Relaxed structures from a DFT study of these cases:
- the reaction Hf(OCH3)3* + Cl* + CH3OH(g) → Hf(OCH3)4* + HCl(g) at a top Hf atom (originally bonded to 4 O and 3 Cl) on chlorinated monoclinic HfO2(-111), with 9.2 Cl per nm²
- the reaction Hf(OCH3)4* → Hf vacancy + Hf(OCH3)4(g) at a top Hf atom (originally bonded to 4 O and 3 Cl) on chlorinated monoclinic HfO2(-111), with 9.2 Cl per nm²
- the reaction Hf* + 4 Cl* → Hf vacancy + HfCl4(g) at a top Hf atom (originally bonded to 4 O and 3 Cl) on chlorinated monoclinic HfO2(-111), with 9.2 Cl per nm²
- the reaction Hf* + 4 Cl* + 4 CH3OH(g) → Hf vacancy + Hf(OCH3)4(g) + 4 HCl(g) at a top Hf atom (originally bonded to 4 O and 3 Cl) on chlorinated monoclinic HfO2(-111), with 9.2 Cl per nm²
- a top Hf atom (originally bonded to 4 O and 3 Cl) carrying 3 OCH3 (the surface has 3 Cl fewer) on chlorinated monoclinic HfO2(-111), with 9.2 Cl per nm²
- a top Hf atom (originally bonded to 4 O and 3 Cl) carrying 4 OCH3 (the surface has 4 Cl fewer) on chlorinated monoclinic HfO2(-111), with 9.2 Cl per nm²

They can include metastable forms and reference structures, such as a clean host or a free molecule. Learned potentials proposed many of the starting structures, and made any amorphous part.

A slab (C4Cl20H12Hf36O64), relaxed in r2SCAN+rVV10 with the first 42 atoms held:
136
Lattice="11.8704 0 0 -4.9449 11.0328 0 0 0 30" pbc="T T F"
Cl 4.511 2.11 6
Cl -1.092 5.788 6.001
Cl 5.171 9.465 6
Cl -0.351 2.509 6.469
Cl 5.913 6.187 6.468
Cl 0.31 9.863 6.469
Cl 7.944 3.608 6.684
Cl 2.34 7.286 6.684
Cl -3.265 10.963 6.684
Cl 7.888 0.628 6.99
Cl 2.283 4.305 6.99
Cl -3.322 7.982 6.99
O 10.39 0.469 8.192
Hf 9.594 2.335 8.177
O 4.785 4.146 8.191
Hf 3.989 6.012 8.177
O -0.821 7.824 8.192
Hf -1.616 9.69 8.177
Hf 3.752 2.41 8.281
Hf -1.853 6.087 8.281
Hf 4.413 9.765 8.281
O 4.139 0.48 8.472
O -1.466 4.158 8.473
O 4.799 7.835 8.473
Hf 6.124 0.074 8.667
Hf 0.519 3.752 8.666
Hf 6.784 7.429 8.666
O 1.78 2.051 8.759
O 8.045 5.729 8.76
O 2.44 9.406 8.759
Hf 0.452 0.42 8.874
Hf 6.717 4.098 8.874
Hf 1.112 7.775 8.874
O 5.896 2.092 9.122
O 0.29 5.77 9.121
O 6.556 9.447 9.121
O -0.585 2.196 9.509
O 5.681 5.873 9.509
O 0.076 9.551 9.509
O 8.383 2.891 9.671
O 2.777 6.569 9.671
O -2.828 10.246 9.671
O 3.766 2.922 10.349
O -1.881 6.582 10.423
O 4.452 10.284 10.381
O 6.621 0.193 10.732
O 0.987 3.859 10.725
O 7.289 7.541 10.762
O 0.236 0.273 10.998
O 6.501 3.99 10.962
O 0.879 7.642 10.996
Hf 5.465 2.011 11.232
Hf -0.192 5.704 11.273
Hf 6.113 9.372 11.275
O 4.85 7.762 11.412
O 4.214 0.407 11.499
O -1.41 4.085 11.547
Hf -0.272 2.292 11.642
Hf 5.972 5.974 11.568
Hf 0.402 9.645 11.644
Hf 8.514 3.483 11.724
Hf 2.912 7.19 11.713
Hf -2.672 10.812 11.686
O 4.054 5.379 11.838
O -1.552 9.033 11.813
Hf 8.39 0.097 11.934
O 9.671 1.698 11.861
Hf 2.783 3.774 11.901
Hf -2.793 7.427 12.04
O 1.791 1.824 12.27
O 2.474 9.202 12.251
O 7.239 1.986 12.447
O 7.944 5.506 12.407
O 1.565 5.563 12.469
O -3.956 9.255 12.578
O 4.507 2.91 12.768
O -1.097 6.557 12.93
O 5.167 10.18 12.88
O 0.492 9.977 13.636
O -0.175 2.665 13.672
O 3 7.222 13.761
O -2.308 10.962 13.793
O 8.874 3.573 13.926
O 8.01 0.064 13.999
O 2.532 3.73 14.024
Cl 5.786 6.748 13.994
O -3.201 7.321 14.232
Hf 1.538 1.664 14.399
Hf 1.891 5.679 14.542
Hf 2.252 9.018 14.463
O 0.251 0.083 14.574
O 5.634 1.393 14.65
O 6.456 3.87 14.586
Hf 7.827 5.36 14.567
Hf 7.588 1.976 14.682
Hf 4.541 3.154 14.725
Hf -3.438 9.378 14.698
Hf 5.099 10.647 14.833
O 0.065 5.063 15.018
Hf -1.063 6.946 15.014
O -1.459 8.939 15.001
O 0.924 7.463 15.1
Hf -0.63 10.9 15.103
Hf -1.292 3.437 15.23
O 9.618 1.529 15.321
O 3.34 1.715 15.423
O 3.866 9.269 15.515
O -2.29 5.274 15.636
Cl 3.688 5.134 16.267
Cl 6.56 8.956 16.278
Cl 0.705 2.551 16.59
Cl 1.143 10.091 16.646
Cl -2.585 10.581 16.899
Cl 7.142 5.83 16.96
Cl 7.035 2.287 17.058
O -1.451 7.109 17.127
O 9.854 3.391 17.237
H 9.836 1.403 17.789
Hf -2.24 5.34 17.904
H -0.951 8.959 17.902
C -0.822 7.911 18.142
C 9.967 2.382 18.247
H 0.236 7.657 18.201
H -0.924 2.45 18.721
O -0.544 5.11 18.785
H 9.181 2.531 18.988
H -1.292 7.711 19.11
O 8.639 5.403 19.546
H 6.741 4.646 19.823
H 0.814 4.128 19.969
C 0.132 4.984 20.001
H 6.904 6.398 20.046
C 7.398 5.435 20.202
H 0.727 5.881 20.204
H -0.577 4.843 20.826
H 7.546 5.286 21.274
